Relaxed surfaces of Bi2SiO5 (Cmc21)

Miller indices refer to the conventional cell with roughly a = 15.2 Å, b = 5.5 Å, c = 5.3 Å. A slab's termination, or an adsorbate's site, needn't be the most stable one. Unless it was free, the lattice is the bulk crystal's, which may come from another functional.

A (310) slab with CO added as an adsorbate (24 Bi, 1 C, 61 O and 12 Si atoms), relaxed in r2SCAN with the first 48 atoms held:
98
Lattice="10.6811 0 0 0 11.2187 0 0 0 26.3776" pbc="T T F"
O 0.269 9.757 6.551
O 5.609 9.757 6.551
Bi 0.028 4.289 7.148
Bi 5.368 4.289 7.148
O 4.085 2.508 7.242
O 9.425 2.508 7.242
O 1.341 2.564 7.249
O 6.681 2.564 7.249
Bi 5.31 0.717 7.616
Bi 10.651 0.717 7.616
O 0.632 7.155 7.681
O 5.973 7.155 7.681
Si 0.351 8.746 7.747
Si 5.692 8.746 7.747
O 3.214 0.173 8.478
O 8.555 0.173 8.478
O 4.273 8.936 8.655
O 9.613 8.936 8.655
O 1.422 4.665 8.784
O 6.762 4.665 8.784
O 1.583 9.258 8.815
O 6.924 9.258 8.815
Bi 2.69 2.707 8.875
Bi 8.03 2.707 8.875
O 4.058 4.647 8.851
O 9.398 4.647 8.851
Bi 2.5 6.527 8.881
Bi 7.841 6.527 8.881
Si 3.041 9.938 9.151
Si 8.381 9.938 9.151
O 0.364 1.387 9.754
O 5.705 1.387 9.754
O 1.432 6.617 10.761
O 6.772 6.617 10.761
O 3.191 9.848 10.766
O 8.532 9.848 10.766
Bi 5.236 4.887 10.895
Bi 10.577 4.887 10.895
O 4.106 6.707 10.939
O 9.446 6.707 10.939
Bi 5.27 8.711 11.232
Bi 10.611 8.711 11.232
Si 0.304 1.251 11.359
Si 5.645 1.251 11.359
O 4.23 1.897 11.901
O 9.57 1.897 11.901
O 0.454 10.988 11.992
O 5.795 10.988 11.992
O 3.127 4.263 11.896
O 8.464 4.265 11.883
O 1.559 2.137 11.971
O 6.9 2.135 11.976
Si 2.974 2.778 12.524
Si 8.315 2.784 12.516
Bi 2.6 6.536 12.648
Bi 7.939 6.545 12.647
O 1.435 8.546 12.941
O 6.775 8.547 12.941
Bi 2.564 10.368 12.98
Bi 7.907 10.37 12.982
O 0.527 5.398 13.118
O 5.854 5.415 13.119
O 4.104 8.644 13.118
O 9.442 8.634 13.115
O 3.028 2.625 14.125
O 8.374 2.649 14.121
Si 0.368 5.31 14.732
Si 5.711 5.322 14.734
Bi 0.025 1.342 14.989
Bi 5.355 1.355 15.001
Bi 5.172 8.742 14.995
Bi 10.513 8.73 14.994
O 1.389 10.61 15.024
O 6.73 10.617 15.017
O 4.258 6.004 15.085
O 9.598 6.013 15.059
O 4.099 10.612 15.098
O 9.436 10.593 15.084
O 1.61 6.297 15.235
O 6.947 6.32 15.228
O 0.513 3.858 15.411
O 5.886 3.867 15.402
Si 3.023 6.53 16.142
Si 8.367 6.516 16.134
O 3.286 8.126 16.17
O 8.643 8.108 16.2
Bi 2.639 3.321 16.283
Bi 7.992 3.322 16.255
O 1.418 1.536 16.621
O 4.008 1.5 16.636
O 6.759 1.536 16.633
O 9.356 1.478 16.619
Bi 2.699 10.975 16.722
Bi 8.041 10.97 16.717
O 8.297 5.504 17.331
O 2.953 5.569 17.378
C 2.349 3.652 19.204
O 2.293 4.139 20.215

A (310) slab with CO added as an adsorbate (24 Bi, 1 C, 61 O and 12 Si atoms), relaxed in r2SCAN with the first 48 atoms held:
98
Lattice="10.6811 0 0 0 11.2187 0 0 0 26.3776" pbc="T T F"
O 0.269 9.757 6.551
O 5.609 9.757 6.551
Bi 0.028 4.289 7.148
Bi 5.368 4.289 7.148
O 4.085 2.508 7.242
O 9.425 2.508 7.242
O 1.341 2.564 7.249
O 6.681 2.564 7.249
Bi 5.31 0.717 7.616
Bi 10.651 0.717 7.616
O 0.632 7.155 7.681
O 5.973 7.155 7.681
Si 0.351 8.746 7.747
Si 5.692 8.746 7.747
O 3.214 0.173 8.478
O 8.555 0.173 8.478
O 4.273 8.936 8.655
O 9.613 8.936 8.655
O 1.422 4.665 8.784
O 6.762 4.665 8.784
O 1.583 9.258 8.815
O 6.924 9.258 8.815
Bi 2.69 2.707 8.875
Bi 8.03 2.707 8.875
O 4.058 4.647 8.851
O 9.398 4.647 8.851
Bi 2.5 6.527 8.881
Bi 7.841 6.527 8.881
Si 3.041 9.938 9.151
Si 8.381 9.938 9.151
O 0.364 1.387 9.754
O 5.705 1.387 9.754
O 1.432 6.617 10.761
O 6.772 6.617 10.761
O 3.191 9.848 10.766
O 8.532 9.848 10.766
Bi 5.236 4.887 10.895
Bi 10.577 4.887 10.895
O 4.106 6.707 10.939
O 9.446 6.707 10.939
Bi 5.27 8.711 11.232
Bi 10.611 8.711 11.232
Si 0.304 1.251 11.359
Si 5.645 1.251 11.359
O 4.23 1.897 11.901
O 9.57 1.897 11.901
O 0.454 10.988 11.992
O 5.795 10.988 11.992
O 3.123 4.264 11.886
O 8.465 4.263 11.881
O 1.56 2.135 11.977
O 6.9 2.135 11.976
Si 2.974 2.783 12.519
Si 8.314 2.783 12.517
Bi 2.601 6.543 12.645
Bi 7.942 6.541 12.645
O 1.435 8.545 12.939
O 6.779 8.543 12.935
Bi 2.571 10.361 12.982
Bi 7.907 10.362 12.982
O 0.51 5.408 13.116
O 5.859 5.398 13.104
O 4.102 8.633 13.116
O 9.444 8.633 13.117
O 3.035 2.647 14.125
O 8.372 2.648 14.123
Si 0.367 5.304 14.73
Si 5.714 5.316 14.718
Bi 0.021 1.327 14.997
Bi 5.363 1.324 14.999
Bi 5.17 8.716 15.01
Bi 10.516 8.723 14.996
O 1.393 10.604 15.027
O 6.733 10.609 15.029
O 4.262 6.009 15.055
O 9.596 5.983 15.087
O 4.101 10.59 15.101
O 9.441 10.585 15.097
O 1.607 6.291 15.231
O 6.955 6.314 15.195
O 0.537 3.846 15.394
O 5.883 3.866 15.399
Si 3.028 6.509 16.128
Si 8.353 6.516 16.131
O 3.28 8.107 16.171
O 8.645 8.105 16.185
Bi 2.642 3.312 16.257
Bi 7.979 3.317 16.254
O 1.417 1.526 16.632
O 4.009 1.481 16.623
O 6.758 1.534 16.633
O 9.349 1.476 16.62
Bi 2.701 10.964 16.727
Bi 8.041 10.963 16.727
O 2.982 5.514 17.338
O 8.235 5.527 17.344
C 5.881 7.368 18.242
O 5.805 6.984 19.296

A (310) slab with CO added as an adsorbate (24 Bi, 1 C, 61 O and 12 Si atoms), relaxed in r2SCAN with the first 48 atoms held:
98
Lattice="10.6811 0 0 0 11.2187 0 0 0 26.3776" pbc="T T F"
O 0.269 9.757 6.551
O 5.609 9.757 6.551
Bi 0.028 4.289 7.148
Bi 5.368 4.289 7.148
O 4.085 2.508 7.242
O 9.425 2.508 7.242
O 1.341 2.564 7.249
O 6.681 2.564 7.249
Bi 5.31 0.717 7.616
Bi 10.651 0.717 7.616
O 0.632 7.155 7.681
O 5.973 7.155 7.681
Si 0.351 8.746 7.747
Si 5.692 8.746 7.747
O 3.214 0.173 8.478
O 8.555 0.173 8.478
O 4.273 8.936 8.655
O 9.613 8.936 8.655
O 1.422 4.665 8.784
O 6.762 4.665 8.784
O 1.583 9.258 8.815
O 6.924 9.258 8.815
Bi 2.69 2.707 8.875
Bi 8.03 2.707 8.875
O 4.058 4.647 8.851
O 9.398 4.647 8.851
Bi 2.5 6.527 8.881
Bi 7.841 6.527 8.881
Si 3.041 9.938 9.151
Si 8.381 9.938 9.151
O 0.364 1.387 9.754
O 5.705 1.387 9.754
O 1.432 6.617 10.761
O 6.772 6.617 10.761
O 3.191 9.848 10.766
O 8.532 9.848 10.766
Bi 5.236 4.887 10.895
Bi 10.577 4.887 10.895
O 4.106 6.707 10.939
O 9.446 6.707 10.939
Bi 5.27 8.711 11.232
Bi 10.611 8.711 11.232
Si 0.304 1.251 11.359
Si 5.645 1.251 11.359
O 4.23 1.897 11.901
O 9.57 1.897 11.901
O 0.454 10.988 11.992
O 5.795 10.988 11.992
O 3.131 4.243 11.929
O 8.453 4.267 11.86
O 1.557 2.123 12.021
O 6.894 2.138 11.993
Si 8.317 2.794 12.528
Si 2.977 2.769 12.558
Bi 2.597 6.591 12.638
Bi 7.991 6.553 12.639
O 1.458 8.514 12.855
Bi 8.047 10.282 12.939
O 9.388 8.602 13.017
Bi 2.539 10.375 12.958
O 0.406 5.352 13.139
O 5.858 5.41 13.119
O 4.072 8.541 13.097
O 6.721 8.606 13.059
O 8.388 2.699 14.134
O 3.115 2.578 14.173
Bi 5.328 1.16 14.683
Si 0.324 5.29 14.745
Si 5.7 5.372 14.723
O 4.127 10.67 14.77
O 1.39 10.482 14.887
O 4.25 6.08 15.05
Bi 5.142 8.798 14.952
Bi 10.587 1.314 15.074
O 9.549 5.926 15.185
O 1.545 6.333 15.193
O 6.917 6.393 15.231
O 9.422 10.5 15.179
Bi 10.664 8.717 15.339
O 6.721 10.805 15.313
O 5.879 3.942 15.449
O 0.595 3.849 15.455
Si 2.968 6.495 16.07
Si 8.306 6.523 16.173
O 3.193 8.101 16.203
Bi 2.58 3.233 16.391
Bi 7.862 3.446 16.358
O 8.609 8.088 16.372
O 9.119 1.433 16.636
O 4.47 1.512 16.637
O 1.337 1.335 16.68
Bi 2.066 10.413 16.941
Bi 8.154 10.774 16.854
O 2.875 5.386 17.193
O 8.132 5.462 17.345
O 6.521 1.914 17.413
C 5.232 2.149 17.543
O 4.697 2.866 18.369

A (310) slab (24 Bi, 60 O and 12 Si atoms), relaxed in HSE06+D4 with the first 48 atoms held:
96
Lattice="10.6811 0 0 0 11.2187 0 0 0 26.3776" pbc="T T F"
O 0.269 9.757 6.551
O 5.609 9.757 6.551
Bi 0.028 4.289 7.148
Bi 5.368 4.289 7.148
O 4.085 2.508 7.242
O 9.425 2.508 7.242
O 1.341 2.564 7.249
O 6.681 2.564 7.249
Bi 5.31 0.717 7.616
Bi 10.651 0.717 7.616
O 0.632 7.155 7.681
O 5.973 7.155 7.681
Si 0.351 8.746 7.747
Si 5.692 8.746 7.747
O 3.214 0.173 8.478
O 8.555 0.173 8.478
O 4.273 8.936 8.655
O 9.613 8.936 8.655
O 1.422 4.665 8.784
O 6.762 4.665 8.784
O 1.583 9.258 8.815
O 6.924 9.258 8.815
Bi 2.69 2.707 8.875
Bi 8.03 2.707 8.875
O 4.058 4.647 8.851
O 9.398 4.647 8.851
Bi 2.5 6.527 8.881
Bi 7.841 6.527 8.881
Si 3.041 9.938 9.151
Si 8.381 9.938 9.151
O 0.364 1.387 9.754
O 5.705 1.387 9.754
O 1.432 6.617 10.761
O 6.772 6.617 10.761
O 3.191 9.848 10.766
O 8.532 9.848 10.766
Bi 5.236 4.887 10.895
Bi 10.577 4.887 10.895
O 4.106 6.707 10.939
O 9.446 6.707 10.939
Bi 5.27 8.711 11.232
Bi 10.611 8.711 11.232
Si 0.304 1.251 11.359
Si 5.645 1.251 11.359
O 4.23 1.897 11.901
O 9.57 1.897 11.901
O 0.454 10.988 11.992
O 5.795 10.988 11.992
O 3.135 4.263 11.88
O 8.476 4.263 11.88
O 1.56 2.139 11.967
O 6.9 2.139 11.967
Si 2.973 2.784 12.508
Si 8.314 2.784 12.508
Bi 2.598 6.539 12.613
Bi 7.939 6.539 12.613
O 1.439 8.544 12.904
O 6.779 8.544 12.904
Bi 2.564 10.35 12.953
Bi 7.905 10.35 12.953
O 0.54 5.389 13.069
O 5.88 5.389 13.069
O 4.103 8.632 13.09
O 9.444 8.632 13.09
O 3.031 2.646 14.108
O 8.371 2.646 14.108
Si 0.381 5.301 14.678
Si 5.722 5.301 14.678
Bi 0.01 1.299 14.955
Bi 5.35 1.299 14.955
O 4.265 5.985 14.995
O 9.605 5.985 14.995
Bi 5.166 8.714 14.951
Bi 10.507 8.714 14.951
O 1.393 10.595 14.974
O 6.733 10.595 14.974
O 4.103 10.57 15.054
O 9.444 10.57 15.054
O 1.608 6.308 15.168
O 6.949 6.308 15.168
O 0.554 3.85 15.345
O 5.894 3.85 15.345
Si 3.033 6.491 16.063
Si 8.374 6.491 16.063
O 3.317 8.079 16.126
O 8.658 8.079 16.126
Bi 2.618 3.291 16.217
Bi 7.959 3.291 16.217
O 1.404 1.498 16.569
O 3.993 1.451 16.556
O 6.745 1.498 16.569
O 9.333 1.451 16.556
Bi 2.693 10.954 16.66
Bi 8.033 10.954 16.66
O 2.957 5.476 17.251
O 8.297 5.476 17.251

A (310) slab with CO added as an adsorbate (24 Bi, 1 C, 61 O and 12 Si atoms), relaxed in HSE06+D4 with the first 48 atoms held:
98
Lattice="10.6811 0 0 0 11.2187 0 0 0 26.3776" pbc="T T F"
O 0.269 9.757 6.551
O 5.609 9.757 6.551
Bi 0.028 4.289 7.148
Bi 5.368 4.289 7.148
O 4.085 2.508 7.242
O 9.425 2.508 7.242
O 1.341 2.564 7.249
O 6.681 2.564 7.249
Bi 5.31 0.717 7.616
Bi 10.651 0.717 7.616
O 0.632 7.155 7.681
O 5.973 7.155 7.681
Si 0.351 8.746 7.747
Si 5.692 8.746 7.747
O 3.214 0.173 8.478
O 8.555 0.173 8.478
O 4.273 8.936 8.655
O 9.613 8.936 8.655
O 1.422 4.665 8.784
O 6.762 4.665 8.784
O 1.583 9.258 8.815
O 6.924 9.258 8.815
Bi 2.69 2.707 8.875
Bi 8.03 2.707 8.875
O 4.058 4.647 8.851
O 9.398 4.647 8.851
Bi 2.5 6.527 8.881
Bi 7.841 6.527 8.881
Si 3.041 9.938 9.151
Si 8.381 9.938 9.151
O 0.364 1.387 9.754
O 5.705 1.387 9.754
O 1.432 6.617 10.761
O 6.772 6.617 10.761
O 3.191 9.848 10.766
O 8.532 9.848 10.766
Bi 5.236 4.887 10.895
Bi 10.577 4.887 10.895
O 4.106 6.707 10.939
O 9.446 6.707 10.939
Bi 5.27 8.711 11.232
Bi 10.611 8.711 11.232
Si 0.304 1.251 11.359
Si 5.645 1.251 11.359
O 4.23 1.897 11.901
O 9.57 1.897 11.901
O 0.454 10.988 11.992
O 5.795 10.988 11.992
O 3.138 4.262 11.883
O 8.476 4.263 11.873
O 1.559 2.14 11.958
O 6.901 2.137 11.967
Si 2.972 2.781 12.508
Si 8.313 2.786 12.504
Bi 2.597 6.534 12.614
Bi 7.937 6.543 12.613
O 1.445 8.546 12.899
O 6.786 8.547 12.898
Bi 2.56 10.353 12.946
Bi 7.903 10.354 12.947
O 0.545 5.383 13.072
O 5.871 5.399 13.075
O 4.111 8.64 13.091
O 9.449 8.632 13.088
O 3.022 2.632 14.103
O 8.372 2.66 14.104
Si 0.376 5.3 14.681
Si 5.72 5.31 14.685
Bi 0.015 1.312 14.944
Bi 5.348 1.321 14.957
O 4.266 5.989 15.019
O 9.608 6.003 14.989
Bi 5.158 8.729 14.954
Bi 10.503 8.718 14.953
O 1.395 10.61 14.976
O 6.736 10.614 14.969
O 4.11 10.59 15.064
O 9.447 10.572 15.05
O 1.615 6.289 15.178
O 6.952 6.312 15.174
O 5.902 3.858 15.345
O 0.527 3.849 15.352
Si 3.033 6.513 16.076
Si 8.378 6.501 16.065
O 3.304 8.105 16.099
O 8.662 8.089 16.128
Bi 2.617 3.302 16.222
Bi 7.967 3.297 16.209
O 9.336 1.456 16.547
O 1.408 1.52 16.555
O 3.988 1.479 16.562
O 6.747 1.513 16.569
Bi 2.689 10.973 16.658
Bi 8.033 10.962 16.652
O 8.317 5.491 17.257
O 2.964 5.556 17.308
C 2.261 3.657 19.141
O 2.199 4.126 20.156
